Relaxed surfaces of NbRhGe (F-43m)

Miller indices refer to the conventional cell with roughly a = 6.0 Å. A slab's termination, or an adsorbate's site, needn't be the most stable one. Unless it was free, the lattice is the bulk crystal's, which may come from another functional.

A (111) slab (5 Ge, 5 Nb and 5 Rh atoms), relaxed in r2SCAN+rVV10 with the first 7 atoms held:
15
Lattice="4.1891 0 0 -2.0946 3.6279 0 0 0 30.1718" pbc="T T F"
Rh 0 0 11.666
Ge 0 2.419 12.521
Nb 0 0 14.231
Rh 0 2.419 15.086
Ge 2.095 1.209 15.941
Nb 0 2.419 17.651
Rh 2.095 1.209 18.506
Nb 0 2.419 7.49
Rh 2.095 1.209 8.242
Ge 0 0 9.08
Nb 2.095 1.209 10.825
Ge 0 0 19.351
Nb 2.095 1.209 21.102
Rh 0 0 21.877
Ge 0 2.419 22.486

A (110) slab (7 Ge, 7 Nb and 7 Rh atoms), relaxed in r2SCAN+rVV10:
21
Lattice="4.1891 0 0 0 5.9243 0 0 0 27.3474" pbc="T T F"
Ge 0 5.893 7.344
Rh 2.095 1.541 7.478
Nb 0 3.033 7.454
Nb 2.095 0.007 9.434
Ge 2.095 2.959 9.499
Rh 0 4.398 9.491
Rh 2.095 1.474 11.575
Nb 0 2.942 11.592
Ge 0 5.91 11.571
Ge 2.095 2.949 13.674
Rh 0 4.429 13.674
Nb 2.095 5.916 13.674
Rh 2.095 1.474 15.772
Nb 0 2.942 15.756
Ge 0 5.91 15.776
Ge 2.095 2.959 17.849
Nb 2.095 0.007 17.913
Rh 0 4.398 17.856
Rh 2.095 1.541 19.87
Nb 0 3.033 19.894
Ge 0 5.893 20.004

A (331) slab (20 Ge, 20 Nb and 20 Rh atoms), relaxed in r2SCAN+rVV10 with the first 22 atoms held:
60
Lattice="8.3783 0 0 2.0946 9.13 0 0 0 28.3713" pbc="T T F"
Rh 2.095 2.403 11.807
Rh 6.284 2.403 11.807
Ge 4.189 0.961 12.147
Ge 8.378 0.961 12.147
Nb 2.095 7.208 12.827
Nb 6.284 7.208 12.827
Rh 4.189 5.766 13.166
Rh 8.378 5.766 13.166
Ge 2.095 4.325 13.506
Ge 6.284 4.325 13.506
Nb 2.095 1.442 14.186
Nb 6.284 1.442 14.186
Rh 0 0 14.525
Rh 4.189 0 14.525
Ge 4.189 7.688 14.865
Ge 8.378 7.688 14.865
Nb 4.189 4.805 15.545
Nb 8.378 4.805 15.545
Rh 2.095 3.364 15.885
Rh 6.284 3.364 15.885
Ge 4.189 1.922 16.224
Ge 8.378 1.922 16.224
Rh 1.909 1.201 7.885
Rh 6.468 1.179 7.889
Ge 2.102 8.751 7.893
Ge 6.28 8.972 7.918
Nb 2.131 6.231 8.798
Nb 6.255 6.325 8.753
Rh 8.358 4.9 9.136
Ge 1.986 3.397 9.233
Ge 6.39 3.392 9.219
Rh 4.218 4.835 9.152
Nb 4.191 2.01 9.478
Nb 1.965 0.409 10.069
Nb 6.416 0.403 10.077
Rh 6.282 8.188 10.422
Rh 2.101 8.042 10.501
Ge 4.233 6.71 10.782
Ge 8.339 6.714 10.791
Nb 8.375 3.831 11.407
Nb 4.192 3.885 11.505
Nb 6.283 8.215 16.839
Nb 2.093 8.162 16.93
Rh 4.208 6.732 17.274
Rh 8.357 6.734 17.275
Ge 2.092 5.302 17.531
Ge 6.284 5.267 17.528
Nb 2.111 2.34 18.282
Nb 6.268 2.371 18.326
Rh 4.195 0.952 18.636
Rh 8.375 0.986 18.584
Ge 4.068 8.686 19.094
Ge 8.497 8.69 19.098
Nb 6.286 7.378 19.384
Nb 4.106 5.862 19.671
Nb 8.461 5.868 19.676
Rh 2.098 4.349 19.8
Rh 6.278 4.448 19.841
Ge 8.365 3.091 20.035
Ge 4.2 3.074 20.057

A (100) slab (10 Ge, 10 Nb and 10 Rh atoms), relaxed in r2SCAN+rVV10:
30
Lattice="5.9243 0 0 0 5.9243 0 0 0 29.5908" pbc="T T F"
Rh 1.481 4.443 7.627
Ge 5.854 0.07 8.798
Ge 3.033 2.892 8.798
Nb 3.016 0.054 8.9
Nb 5.871 2.908 8.9
Rh 1.481 1.481 10.375
Rh 4.443 4.443 10.376
Ge 2.965 0.002 11.834
Nb 5.92 0.004 11.83
Nb 2.966 2.958 11.83
Ge 5.922 2.96 11.834
Rh 4.443 1.481 13.309
Rh 1.481 4.443 13.309
Ge 0 0 14.795
Nb 2.959 0 14.795
Nb 0.003 2.962 14.795
Ge 2.962 2.962 14.795
Rh 1.481 1.481 16.281
Rh 4.443 4.443 16.282
Nb 2.966 2.966 17.761
Ge 5.922 2.965 17.757
Ge 2.965 5.922 17.757
Nb 5.92 5.92 17.761
Rh 4.443 1.481 19.215
Rh 1.481 4.443 19.216
Nb 5.871 3.016 20.691
Nb 3.016 5.871 20.691
Ge 3.033 3.032 20.793
Ge 5.854 5.854 20.793
Rh 1.481 1.481 21.963

A (311) slab (9 Ge, 9 Nb and 9 Rh atoms), relaxed in r2SCAN+rVV10 with the first 12 atoms held:
27
Lattice="4.1891 0 0 -2.0946 6.9469 0 0 0 30.4097" pbc="T T F"
Ge 0 3.789 11.856
Rh 0 1.263 12.302
Nb 2.095 5.684 12.749
Ge 2.095 0.632 13.642
Rh 0 5.052 14.088
Nb 0 2.526 14.535
Ge 2.095 4.421 15.428
Rh 2.095 1.895 15.875
Nb 0 6.315 16.321
Ge 0 1.263 17.214
Rh 2.095 5.684 17.661
Nb 2.095 3.158 18.108
Nb 0 1.62 7.892
Ge 2.095 3.244 8.293
Rh 2.095 0.523 8.736
Nb 0 4.906 9.103
Ge 2.095 6.897 10.07
Rh 2.095 4.427 10.557
Nb 2.095 1.888 10.954
Ge 0 5.041 18.991
Rh 0 2.519 19.438
Nb 2.095 6.943 19.914
Ge 2.095 1.773 20.749
Rh 0 6.207 21.21
Nb 0 3.715 21.684
Ge 2.095 5.473 22.403
Rh 2.095 3.03 22.858

A (210) slab (20 Ge, 20 Nb and 20 Rh atoms), relaxed in r2SCAN+rVV10:
60
Lattice="5.9243 0 0 0 13.2472 0 0 0 28.0272" pbc="T T F"
Ge 2.331 10.988 7.764
Rh 4.562 1.989 8.165
Rh 1.517 8.761 8.162
Ge 2.872 6.726 8.501
Ge 0.106 13.148 8.628
Nb 2.998 0.079 8.734
Nb 5.862 6.738 8.651
Nb 4.297 4.666 9.088
Rh 1.388 4.702 9.357
Rh 4.335 11.345 9.445
Nb 0.026 2.56 10.041
Ge 2.855 2.644 9.971
Nb 2.938 9.279 10.041
Ge 5.853 9.362 9.992
Rh 4.424 7.269 10.655
Rh 1.521 0.638 10.757
Nb 5.905 11.922 11.349
Nb 2.864 5.324 11.355
Ge 5.891 5.314 11.353
Ge 2.936 11.91 11.405
Rh 4.411 3.335 11.966
Rh 1.44 9.933 12.041
Nb 2.966 1.334 12.698
Ge 5.901 1.324 12.691
Ge 2.919 7.941 12.671
Nb 5.867 7.962 12.672
Rh 1.408 5.975 13.375
Rh 4.423 12.582 13.367
Ge 2.931 3.979 13.994
Nb 5.888 3.971 14.005
Nb 2.926 10.601 14.022
Ge 5.893 10.593 14.033
Rh 1.461 1.99 14.66
Rh 4.37 8.597 14.652
Ge 2.939 0.001 15.336
Nb 0.004 13.238 15.33
Nb 2.905 6.609 15.355
Ge 5.881 6.631 15.356
Rh 4.402 4.639 15.986
Rh 1.449 11.237 16.061
Ge 5.898 2.662 16.622
Nb 2.943 2.65 16.679
Nb 5.826 9.248 16.672
Ge 2.929 9.258 16.674
Rh 4.483 0.686 17.27
Rh 1.462 7.303 17.372
Ge 2.891 5.21 18.035
Nb 5.9 5.293 17.987
Nb 2.988 12.012 17.986
Ge 5.817 11.928 18.057
Rh 1.373 3.227 18.583
Rh 4.35 9.869 18.67
Nb 1.334 9.905 18.939
Nb 0.036 1.246 19.293
Ge 3.068 1.424 19.399
Nb 2.9 7.834 19.376
Ge 5.835 7.846 19.526
Rh 4.479 5.811 19.865
Rh 1.6 12.583 19.862
Ge 5.293 3.583 20.263
